Relaxed structures from a DFT study of the Al vacancy at the threading screw (c-type) dislocation in AlN (P63mc)

They can include metastable forms and reference structures, such as a clean host or a free molecule. Learned potentials proposed many of the starting structures, and made any amorphous part.

The defect in the dipole's cell (Al335N336, charge +2, net moment 1 μB), relaxed in r2SCAN:
671
Lattice="17.0646 -18.8737 2.4891 20.2065 18.8737 -2.4891 0 0 9.9566" pbc="T T T"
N 26.627 11.67 -1.404
N 17.346 11.714 -1.305
N 15.772 14.426 -1.263
N 20.437 11.704 -1.182
N 23.536 11.692 -1.218
Al 14.232 9.902 -1.017
N 18.865 14.427 -1.045
N 21.976 14.409 -1.012
Al 26.662 9.866 -0.866
Al 15.807 7.23 -0.829
Al 25.122 7.174 -0.758
Al 17.342 9.908 -0.756
Al 15.772 12.594 -0.8
Al 18.903 7.198 -0.656
Al 23.556 9.88 -0.684
Al 25.101 12.569 -0.654
N 20.4 17.117 -0.74
Al 17.356 4.504 -0.579
Al 23.587 4.482 -0.555
Al 22.013 7.186 -0.633
Al 20.447 9.892 -0.645
Al 18.88 12.599 -0.588
Al 20.466 4.494 -0.494
Al 21.991 12.584 -0.548
Al 17.303 15.295 -0.433
Al 20.422 15.282 -0.341
N 34.307 1.78 -0.173
N 4.902 4.507 -0.081
Al 14.112 -0.899 0.146
Al 26.711 -0.813 0.139
Al 1.766 0.883 0.138
Al 4.863 0.884 0.137
N 7.98 4.605 0.131
Al 35.914 0.873 0.21
N 31.073 1.722 0.206
N 9.299 2.074 0.165
Al 7.907 0.94 0.316
N 32.809 4.478 0.265
Al 32.74 0.858 0.389
N 9.596 7.214 0.404
Al 25.121 -3.567 0.47
Al 6.44 3.602 0.513
N 11.158 9.903 0.537
N 11.036 -4.502 0.602
Al 11.017 1.445 0.553
N 11.134 4.507 0.605
N 29.819 -4.49 0.661
N 29.717 4.481 0.688
Al 12.648 -3.536 0.799
Al 7.983 6.348 0.819
N 12.709 7.209 0.757
Al 26.637 -6.287 0.865
Al 28.198 -3.629 0.863
Al 9.445 3.746 0.929
N 28.192 7.18 0.878
N 14.26 9.912 0.884
N 12.82 1.943 0.956
Al 31.292 3.517 0.972
N 26.632 9.87 1.034
N 7.948 -4.515 1.089
N 26.657 4.449 1.095
N 14.28 4.549 1.081
N 15.821 7.217 1.071
N 25.098 7.17 1.14
N 17.357 9.921 1.144
N 15.794 12.643 1.099
Al 11.129 -6.296 1.185
N 28.283 1.648 1.186
Al 11.117 6.313 1.167
N 18.907 7.19 1.246
N 23.543 9.89 1.217
N 25.083 12.593 1.249
Al 9.57 -9 1.329
Al 29.737 -6.28 1.269
N 9.442 -1.839 1.314
N 17.356 4.474 1.322
N 23.572 4.455 1.348
Al 29.777 6.269 1.29
N 22.006 7.179 1.27
Al 12.676 9.005 1.315
N 20.449 9.901 1.257
N 18.893 12.622 1.311
N 4.875 -4.479 1.377
N 20.462 4.469 1.409
N 21.988 12.606 1.352
N 31.238 -1.757 1.513
N 15.765 1.746 1.543
N 25.158 1.73 1.504
Al 28.241 3.549 1.534
Al 12.697 3.661 1.505
Al 28.22 8.971 1.471
Al 14.225 11.697 1.486
N 17.319 15.333 1.458
Al 7.997 -6.332 1.575
Al 9.534 -3.707 1.585
N 6.401 -1.779 1.582
N 18.904 1.765 1.633
N 22.033 1.757 1.632
Al 14.24 6.344 1.561
Al 26.676 6.267 1.622
Al 15.789 9.013 1.624
N 20.426 15.31 1.557
N 3.316 -1.767 1.713
N 34.324 -1.723 1.721
Al 25.106 8.968 1.718
Al 26.643 11.643 1.68
Al 31.259 -3.637 1.76
Al 29.755 0.698 1.822
Al 17.342 6.299 1.8
Al 23.566 6.277 1.841
Al 18.89 8.997 1.803
Al 22 8.984 1.835
Al 17.323 11.709 1.773
Al 15.73 14.419 1.816
N 17.332 -0.932 1.949
N 20.473 -0.929 1.937
Al 15.782 3.605 1.887
Al 25.141 3.576 1.913
Al 20.453 6.29 1.896
Al 20.434 11.691 1.893
Al 23.544 11.677 1.859
Al 6.439 -3.622 1.953
N 26.799 -1.007 2.015
Al 10.785 -0.851 1.999
N 23.626 -0.943 1.951
N 1.772 0.924 2.04
N 4.883 0.927 2.042
Al 18.901 3.599 2.045
Al 18.859 14.395 2.028
Al 3.33 -3.602 2.113
N 14.12 -0.987 2.065
Al 14.13 0.944 2.129
N 35.914 0.93 2.107
Al 22.019 3.59 2.052
Al 21.98 14.38 2.064
N 18.893 -3.611 2.228
N 22.02 -3.612 2.233
N 7.936 0.918 2.182
Al 26.681 0.861 2.158
Al 7.878 -0.911 2.277
N 10.898 0.87 2.264
Al 17.335 0.91 2.293
Al 20.465 0.907 2.324
Al 23.59 0.902 2.296
N 32.735 0.973 2.297
Al 20.405 17.071 2.336
N 18.849 -14.381 2.365
N 20.443 -6.293 2.418
N 15.766 -3.621 2.365
N 25.143 -3.616 2.364
N 30.161 -1.109 2.395
Al 1.761 -0.909 2.425
Al 4.863 -0.914 2.381
N 6.471 3.612 2.418
N 15.72 -14.39 2.47
N 17.306 -11.694 2.533
N 20.422 -11.679 2.498
N 18.875 -8.99 2.518
N 21.988 -8.974 2.546
N 17.326 -6.301 2.478
N 23.562 -6.291 2.508
Al 32.767 -0.904 2.465
Al 35.907 -0.909 2.455
N 23.526 -11.644 2.615
N 15.765 -9.009 2.636
Al 18.907 -1.779 2.625
Al 22.038 -1.781 2.627
N 14.189 -11.69 2.717
N 25.109 -8.978 2.725
N 14.216 -6.349 2.682
N 12.658 -3.718 2.686
N 28.254 -3.631 2.735
Al 15.785 -1.769 2.692
Al 25.187 -1.781 2.712
Al 3.331 1.782 2.716
N 8.038 6.302 2.722
N 26.674 -6.29 2.76
Al 6.425 1.782 2.812
N 9.571 3.612 2.811
Al 17.299 -15.3 2.92
Al 20.405 -15.294 2.889
N 12.641 -8.997 2.894
Al 17.349 -4.48 2.943
Al 20.454 -4.473 2.88
Al 34.373 1.773 2.88
N 31.282 3.644 2.87
N 11.076 -11.688 3.016
Al 23.566 -4.47 2.955
Al 28.414 -1.797 2.95
Al 4.902 4.484 2.994
Al 14.192 -15.313 3.107
Al 18.87 -12.597 3.054
Al 21.968 -12.581 3.096
Al 20.431 -9.883 3.108
Al 18.892 -7.183 3.058
Al 21.991 -7.17 3.078
N 11.087 -6.305 3.086
Al 9.575 1.751 3.086
N 11.164 6.273 3.069
Al 15.765 -12.604 3.163
Al 17.334 -9.901 3.151
Al 23.524 -9.861 3.219
N 9.533 -8.993 3.228
Al 15.8 -7.212 3.188
N 29.784 -6.265 3.171
Al 14.265 -4.554 3.16
Al 26.661 -4.473 3.208
Al 12.827 -1.987 3.216
Al 7.987 4.495 3.25
N 29.74 6.289 3.191
N 12.713 8.981 3.216
Al 14.229 -9.899 3.337
Al 25.092 -7.174 3.251
Al 32.88 4.519 3.312
Al 12.662 -12.601 3.413
N 9.435 -3.754 3.447
N 12.714 3.536 3.421
N 28.126 3.651 3.414
N 28.193 8.986 3.372
N 14.264 11.687 3.383
Al 26.636 -9.868 3.469
Al 12.687 -7.209 3.478
N 7.95 -6.336 3.474
Al 31.368 1.912 3.463
N 14.262 6.29 3.457
N 26.629 6.295 3.525
Al 9.571 7.192 3.475
N 15.811 8.992 3.522
Al 11.122 -9.902 3.635
Al 28.192 -7.179 3.573
N 31.28 -3.494 3.63
N 25.087 8.985 3.619
Al 11.127 9.894 3.616
N 26.638 11.682 3.582
Al 11.136 -4.526 3.68
N 11.034 -1.436 3.653
N 29.661 1.118 3.69
Al 11.102 4.492 3.68
N 17.357 6.276 3.7
N 23.546 6.268 3.743
N 18.899 8.991 3.704
N 21.995 8.986 3.737
N 17.343 11.711 3.672
N 15.78 14.431 3.706
Al 9.567 -7.214 3.849
Al 29.725 -4.507 3.792
N 15.809 3.566 3.783
N 25.098 3.552 3.821
Al 29.761 4.502 3.761
N 20.452 6.276 3.796
Al 12.671 7.199 3.844
N 20.44 11.703 3.795
N 23.541 11.7 3.761
N 6.419 -3.586 3.859
N 18.906 3.573 3.944
Al 28.22 7.194 3.949
N 18.875 14.418 3.93
N 3.323 -3.572 4.013
N 26.592 0.82 4.014
N 22.003 3.567 3.951
Al 14.23 9.894 3.962
N 21.986 14.412 3.967
N 7.943 -0.911 4.144
N 14.202 0.85 4.06
Al 28.05 1.942 4.136
Al 14.241 4.52 4.131
Al 15.791 7.207 4.147
Al 26.663 9.875 4.113
Al 7.957 -4.604 4.202
Al 9.371 -2.048 4.183
N 17.35 0.875 4.19
N 20.459 0.878 4.224
N 23.555 0.869 4.194
Al 26.648 4.539 4.199
Al 25.107 7.197 4.22
Al 17.336 9.902 4.219
Al 15.768 12.602 4.171
N 20.418 17.113 4.239
N 1.763 -0.882 4.326
N 4.878 -0.885 4.283
N 32.707 -0.863 4.346
Al 12.702 1.879 4.32
Al 18.895 7.196 4.32
Al 22.005 7.19 4.346
Al 20.444 9.892 4.333
Al 23.553 9.89 4.294
Al 25.108 12.581 4.324
Al 30.947 -1.687 4.417
N 35.895 -0.881 4.354
Al 17.34 4.5 4.398
Al 23.565 4.489 4.423
Al 18.881 12.592 4.388
Al 21.993 12.587 4.43
Al 4.883 -4.509 4.454
N 18.933 -1.811 4.526
N 22.052 -1.809 4.527
Al 20.455 4.497 4.483
Al 17.313 15.275 4.542
N 15.863 -1.825 4.588
N 25.212 -1.808 4.609
N 3.368 1.803 4.617
Al 15.773 1.807 4.574
Al 25.117 1.79 4.616
Al 20.429 15.279 4.636
Al 6.428 -1.826 4.7
N 6.537 1.796 4.715
Al 18.899 1.808 4.704
Al 22.013 1.803 4.71
N 17.299 -15.266 4.82
N 20.418 -15.265 4.79
N 17.353 -4.509 4.843
N 20.469 -4.496 4.782
Al 3.324 -1.808 4.793
Al 34.3 -1.795 4.784
N 34.395 1.808 4.779
N 23.599 -4.492 4.859
N 28.498 -1.801 4.852
N 4.938 4.49 4.898
N 14.182 -15.266 5.002
N 18.875 -12.581 4.955
N 21.99 -12.574 4.998
N 20.443 -9.884 5.01
N 18.896 -7.194 4.959
N 22.014 -7.184 4.98
N 13.037 -2.117 5.028
Al 17.396 -0.88 5.032
Al 20.486 -0.885 5.012
Al 23.611 -0.885 5.014
Al 26.828 -0.91 5.036
N 15.755 -12.582 5.064
N 17.331 -9.9 5.052
N 23.557 -9.878 5.12
N 15.796 -7.233 5.089
N 14.287 -4.626 5.06
N 26.729 -4.492 5.104
Al 1.799 0.884 5.116
Al 4.927 0.879 5.117
N 9.843 1.737 5.069
N 8.069 4.489 5.139
Al 17.286 -17.093 5.234
N 14.208 -9.886 5.237
N 25.132 -7.19 5.151
Al 14.376 -0.929 5.188
Al 8.127 0.898 5.231
Al 35.964 0.881 5.179
N 32.877 4.575 5.213
N 12.645 -12.559 5.306
Al 18.914 -3.578 5.307
Al 22.021 -3.575 5.31
N 31.483 2.006 5.3
Al 18.864 -14.396 5.442
N 26.675 -9.888 5.369
N 12.653 -7.206 5.382
Al 15.817 -3.597 5.428
Al 25.135 -3.571 5.442
Al 11.387 -1.454 5.417
Al 32.914 0.876 5.418
N 9.611 7.194 5.373
Al 15.761 -14.396 5.549
N 11.09 -9.89 5.536
N 28.245 -7.194 5.471
Al 20.449 -6.275 5.496
Al 6.476 3.577 5.51
N 11.159 9.889 5.516
Al 17.329 -11.698 5.611
Al 20.427 -11.687 5.575
Al 18.888 -8.986 5.595
Al 21.986 -8.975 5.625
Al 17.351 -6.288 5.552
Al 23.554 -6.273 5.586
N 11.123 -4.487 5.579
N 11.197 4.511 5.572
Al 23.523 -11.677 5.698
Al 15.798 -9.007 5.717
N 29.823 -4.505 5.677
Al 29.823 1.317 5.718
N 29.741 4.5 5.668
N 12.713 7.201 5.742
Al 14.229 -11.682 5.79
Al 25.09 -8.979 5.802
N 9.542 -7.19 5.75
Al 14.278 -6.354 5.78
Al 26.655 -6.278 5.828
Al 28.238 -3.537 5.778
Al 9.603 3.555 5.829
Al 8.022 6.29 5.79
Al 12.841 -3.762 5.853
N 28.191 7.202 5.851
N 14.262 9.902 5.862
Al 12.679 -8.998 5.972
N 28.07 1.898 5.98
Al 31.41 3.714 6.007
N 14.296 4.517 6.017
N 15.824 7.208 6.044
N 26.642 9.896 6.013
Al 11.122 -11.684 6.099
Al 11.14 -6.299 6.149
N 7.99 -4.51 6.103
N 9.517 -1.864 6.067
N 26.638 4.519 6.104
N 25.092 7.196 6.122
N 17.361 9.91 6.12
N 15.809 12.611 6.073
N 12.751 1.825 6.184
Al 11.121 6.301 6.157
N 18.909 7.191 6.223
N 22.005 7.185 6.248
N 20.452 9.902 6.235
N 23.544 9.901 6.195
N 25.092 12.607 6.224
Al 9.573 -8.992 6.303
Al 29.74 -6.283 6.263
N 17.361 4.48 6.301
N 23.562 4.468 6.324
Al 29.778 6.299 6.26
Al 12.679 8.997 6.296
N 18.898 12.616 6.289
N 21.992 12.609 6.331
N 4.894 -4.463 6.357
N 31.183 -1.658 6.437
N 20.462 4.474 6.386
Al 28.225 8.99 6.45
N 17.334 15.314 6.441
Al 9.586 -3.653 6.542
N 25.137 1.745 6.516
N 15.818 1.771 6.476
Al 12.71 3.69 6.498
Al 14.248 6.325 6.526
Al 14.229 11.685 6.46
N 20.431 15.309 6.536
Al 8.015 -6.327 6.565
Al 31.271 -3.554 6.647
N 6.494 -1.743 6.601
N 18.911 1.768 6.608
N 22.023 1.766 6.613
Al 28.216 3.634 6.551
Al 26.669 6.313 6.619
Al 15.791 9.005 6.599
N 3.345 -1.763 6.696
N 34.354 -1.755 6.689
Al 25.108 8.99 6.699
Al 17.333 11.693 6.749
Al 26.66 11.674 6.657
Al 11.253 0.97 6.778
Al 17.346 6.301 6.78
Al 23.564 6.288 6.819
Al 18.894 8.995 6.781
Al 22.002 8.989 6.813
Al 23.55 11.686 6.837
Al 15.759 14.369 6.782
Al 6.466 -3.603 6.934
N 17.353 -0.929 6.939
N 20.468 -0.926 6.916
N 23.58 -0.929 6.917
Al 15.796 3.612 6.869
Al 25.131 3.598 6.891
Al 20.454 6.293 6.874
Al 20.439 11.69 6.872
N 26.732 -0.976 6.958
N 1.796 0.924 7.016
N 4.928 0.931 7.012
Al 18.905 3.601 7.022
Al 22.017 3.598 7.032
Al 18.87 14.387 7.009
Al 21.986 14.382 7.042
N 17.3 -17.068 7.134
Al 3.342 -3.598 7.094
N 14.277 -0.935 7.054
N 11.357 -0.819 7.079
Al 26.744 0.943 7.1
N 35.951 0.926 7.081
N 8.125 0.982 7.141
N 18.897 -3.611 7.21
N 22.016 -3.61 7.213
Al 8.092 -0.916 7.231
Al 14.317 0.9 7.152
N 18.87 -14.381 7.344
N 15.773 -3.612 7.335
N 25.133 -3.611 7.348
Al 17.359 0.914 7.279
Al 20.466 0.91 7.304
Al 23.582 0.914 7.273
N 32.882 0.893 7.302
Al 20.406 17.072 7.313
N 15.749 -14.374 7.449
N 20.445 -6.297 7.397
Al 32.829 -0.95 7.425
Al 1.779 -0.909 7.403
Al 4.908 -0.909 7.356
Al 35.925 -0.912 7.425
N 6.485 3.619 7.405
N 17.317 -11.686 7.513
N 20.435 -11.686 7.477
N 18.88 -8.991 7.497
N 21.996 -8.988 7.526
N 17.329 -6.298 7.455
N 23.562 -6.297 7.487
Al 29.986 -0.772 7.459
N 23.552 -11.685 7.596
N 15.768 -8.988 7.618
Al 18.909 -1.779 7.611
Al 22.016 -1.779 7.607
N 29.829 0.972 7.617
N 14.211 -11.656 7.692
N 25.108 -9 7.701
N 14.214 -6.301 7.682
N 26.66 -6.34 7.727
N 28.197 -3.724 7.674
N 12.671 -3.62 7.723
Al 15.803 -1.775 7.714
Al 25.092 -1.76 7.655
Al 3.352 1.782 7.689
N 9.593 3.703 7.718
N 8.034 6.342 7.682
Al 6.471 1.776 7.756
Al 17.319 -15.296 7.899
Al 20.427 -15.296 7.867
N 12.644 -8.975 7.874
Al 17.345 -4.478 7.918
Al 20.451 -4.477 7.859
Al 23.552 -4.476 7.933
Al 34.416 1.767 7.88
N 31.325 3.62 7.887
Al 18.879 -12.596 8.033
N 11.088 -11.666 8.001
Al 18.891 -7.182 8.036
Al 27.842 -2.019 8.04
Al 12.661 -1.762 7.989
Al 4.905 4.485 7.976
Al 14.219 -15.29 8.069
Al 15.776 -12.591 8.14
Al 21.981 -12.595 8.077
Al 17.336 -9.893 8.131
Al 20.434 -9.888 8.087
Al 21.99 -7.179 8.056
N 11.083 -6.258 8.052
N 11.161 6.31 8.058
Al 23.531 -9.889 8.195
N 9.538 -8.967 8.205
Al 15.797 -7.189 8.174
Al 25.079 -7.202 8.228
N 29.779 -6.288 8.159
Al 26.614 -4.555 8.175
Al 14.26 -4.49 8.186
Al 31.353 1.785 8.217
Al 7.991 4.551 8.186
N 29.744 6.269 8.16
N 12.715 8.997 8.195
Al 14.235 -9.875 8.318
Al 9.455 1.982 8.311
Al 32.903 4.496 8.33
Al 12.696 -12.549 8.396
Al 26.637 -9.885 8.445
N 9.535 -3.511 8.446
N 12.803 3.745 8.359
N 14.293 6.336 8.425
N 28.193 8.972 8.35
N 14.264 11.694 8.359
Al 12.68 -7.183 8.454
N 7.986 -6.274 8.46
N 31.354 -3.569 8.542
N 28.232 3.502 8.453
N 26.656 6.256 8.516
Al 9.565 7.211 8.458
N 15.819 9.009 8.499
Al 11.124 -9.881 8.616
Al 28.187 -7.196 8.555
N 11.214 1.347 8.596
N 25.091 8.97 8.598
Al 11.125 9.899 8.594
Al 11.155 -4.484 8.67
Al 29.748 -4.512 8.721
Al 11.127 4.527 8.657
N 17.366 6.283 8.682
N 23.554 6.262 8.719
N 18.903 8.992 8.684
N 21.997 8.982 8.715
Al 9.579 -7.19 8.838
N 6.435 -3.562 8.828
N 25.12 3.55 8.786
N 15.822 3.579 8.776
Al 29.804 4.485 8.753
N 20.458 6.274 8.776
Al 12.683 7.215 8.812
N 18.918 3.572 8.922
N 22.018 3.566 8.932
Al 28.231 7.178 8.936
N 3.331 -3.569 8.992
N 29.417 -1.426 9.044
N 14.322 0.871 9.004
N 26.773 0.853 9.006
N 8.044 -0.857 9.137
Al 12.893 2.025 9.08
Al 14.284 4.593 9.136
Al 8.006 -4.518 9.16
N 17.368 0.881 9.179
N 20.476 0.878 9.204
N 23.605 0.871 9.17
Al 28.452 1.719 9.175
Al 26.707 4.464 9.163
N 1.762 -0.881 9.303
N 4.888 -0.875 9.251
N 32.708 -0.943 9.312
N 35.893 -0.883 9.326
Al 4.898 -4.498 9.432
Al 9.515 -1.906 9.431
N 18.889 -1.804 9.512
N 22.038 -1.803 9.51
Al 31.173 -1.954 9.599
Al 6.459 -1.808 9.638
N 15.718 -1.801 9.617
N 25.197 -1.79 9.563
N 3.321 1.807 9.59
Al 15.803 1.81 9.597
Al 25.199 1.794 9.554
N 6.412 1.821 9.652
Al 18.916 1.806 9.688
Al 22.042 1.799 9.686
N 17.309 -15.267 9.8
N 20.428 -15.264 9.767
N 17.313 -4.49 9.822
N 20.452 -4.489 9.761
N 23.588 -4.486 9.834
Al 3.331 -1.806 9.766
Al 34.326 -1.812 9.773
N 18.874 -12.578 9.934
N 18.881 -7.185 9.938
N 28.233 -1.892 9.852
N 12.437 -1.781 9.894
N 14.194 -15.275 9.973
N 15.756 -12.58 10.042
N 21.989 -12.572 9.977
N 17.32 -9.887 10.032
N 20.437 -9.879 9.989
N 22.004 -7.178 9.957
Al 17.324 -0.878 10.01
Al 20.463 -0.884 9.993
Al 23.595 -0.878 10.006
N 23.548 -9.868 10.094
N 15.761 -7.191 10.072
N 25.12 -7.191 10.129
N 14.173 -4.494 10.073
N 26.702 -4.516 10.078
Al 17.304 -17.096 10.214
N 14.202 -9.882 10.218
N 12.652 -12.576 10.298
N 26.67 -9.877 10.346
Al 18.891 -3.574 10.285
Al 22.009 -3.573 10.291
Al 18.868 -14.394 10.42
N 12.631 -7.193 10.351
Al 15.772 -3.574 10.426
Al 15.766 -14.397 10.522
N 11.089 -9.893 10.515
N 28.233 -7.19 10.454
Al 17.335 -6.275 10.534
Al 20.44 -6.27 10.474
Al 17.326 -11.692 10.589
Al 20.424 -11.684 10.553
Al 18.881 -8.98 10.574
Al 21.98 -8.968 10.602
Al 23.546 -6.269 10.565
Al 23.517 -11.661 10.671
Al 15.783 -8.986 10.695
N 9.533 -7.198 10.737
Al 14.227 -6.289 10.748
Al 14.23 -11.683 10.775
Al 25.083 -8.976 10.78
Al 12.675 -8.989 10.951
Al 11.123 -11.691 11.074
N 17.258 -17.075 12.117
